Relaxed structures: P63/mmc Hf(0001) on Im-3m W(110)

5 cells of Hf(0001) on 6 of W(110), with [1-100] along [1-1-1]; the film is strained by −0.8% and −2.8% in the plane and +0.7% along its normal. The learned potential PET-MAD placed the film on the substrate, for up to three pairs of terminations. DFT then relaxed up to 6 Å on each side of the interface, with the rest of the substrate held and the rest of the film rigid, and the same atoms of each slab alone.

The interface (Hf25W36), relaxed in r2SCAN+rVV10:
61
Lattice="5.4713 0 0 -2.7356 7.7376 0 0 0 38.4" pbc="T T F"
W 0.913 1.292 7.377
W 3.648 1.292 7.377
W 0.001 3.872 7.377
W 2.737 3.872 7.377
W -0.911 6.451 7.377
W 1.825 6.451 7.377
W 0.001 0.001 9.528
W 2.737 0.001 9.528
W -0.911 2.58 9.528
W 1.825 2.58 9.528
W -1.823 5.16 9.528
W 0.913 5.16 9.528
W 0.912 1.29 11.756
W 3.648 1.29 11.756
W 0 3.869 11.756
W 2.736 3.869 11.756
W -0.912 6.448 11.756
W 1.824 6.448 11.756
W 2.735 0.001 13.985
W -0.913 2.582 13.991
W 1.826 2.579 13.985
W -1.823 5.16 13.986
W 0.912 5.158 13.99
W -2.734 7.734 13.99
W 0.905 1.285 16.222
W 3.646 1.294 16.222
W -0.006 3.87 16.209
W 2.723 3.88 16.228
W -0.898 6.438 16.23
W 1.835 6.445 16.213
W 0.093 0.048 18.418
W 1.759 2.602 18.442
W 4.443 2.555 18.42
W 0.051 7.691 18.443
W -1.819 5.162 18.463
W 0.935 5.16 18.474
Hf 2.481 1.222 20.947
Hf 2.455 4.2 20.909
Hf -0.453 5.923 20.926
Hf -0.226 2.817 20.96
Hf 2.259 7.252 20.996
Hf 0.625 1.198 23.418
Hf 0.614 4.302 23.445
Hf 3.373 2.741 23.47
Hf 3.336 5.833 23.495
Hf 0.609 7.384 23.502
Hf 2.405 1.194 26.012
Hf -0.33 2.741 26.012
Hf 2.405 4.289 26.012
Hf -0.33 5.837 26.012
Hf 2.405 7.384 26.012
Hf 0.623 1.19 28.582
Hf 3.359 2.737 28.582
Hf 0.623 4.285 28.582
Hf 3.359 5.832 28.582
Hf 0.623 7.38 28.582
Hf 2.419 1.188 31.028
Hf -0.316 2.736 31.028
Hf 2.419 4.283 31.028
Hf -0.316 5.831 31.028
Hf 2.419 7.378 31.028

The strained slab of P63/mmc Hf(0001) alone (Hf25), relaxed in r2SCAN+rVV10:
25
Lattice="5.4713 0 0 -2.7356 7.7376 0 0 0 23.04" pbc="T T F"
Hf 2.445 1.21 6.535
Hf -0.291 2.757 6.534
Hf 2.446 4.304 6.534
Hf -0.29 5.852 6.534
Hf 2.445 7.4 6.534
Hf 0.642 1.212 8.924
Hf 3.377 2.76 8.925
Hf 0.642 4.307 8.924
Hf 3.377 5.855 8.924
Hf 0.642 7.402 8.924
Hf 2.414 1.197 11.52
Hf -0.322 2.745 11.52
Hf 2.414 4.292 11.52
Hf -0.322 5.84 11.52
Hf 2.414 7.387 11.52
Hf 0.631 1.193 14.09
Hf 3.367 2.74 14.09
Hf 0.631 4.288 14.09
Hf 3.367 5.835 14.09
Hf 0.631 7.383 14.09
Hf 2.428 1.192 16.535
Hf -0.308 2.739 16.535
Hf 2.428 4.287 16.535
Hf -0.308 5.834 16.535
Hf 2.428 7.382 16.535
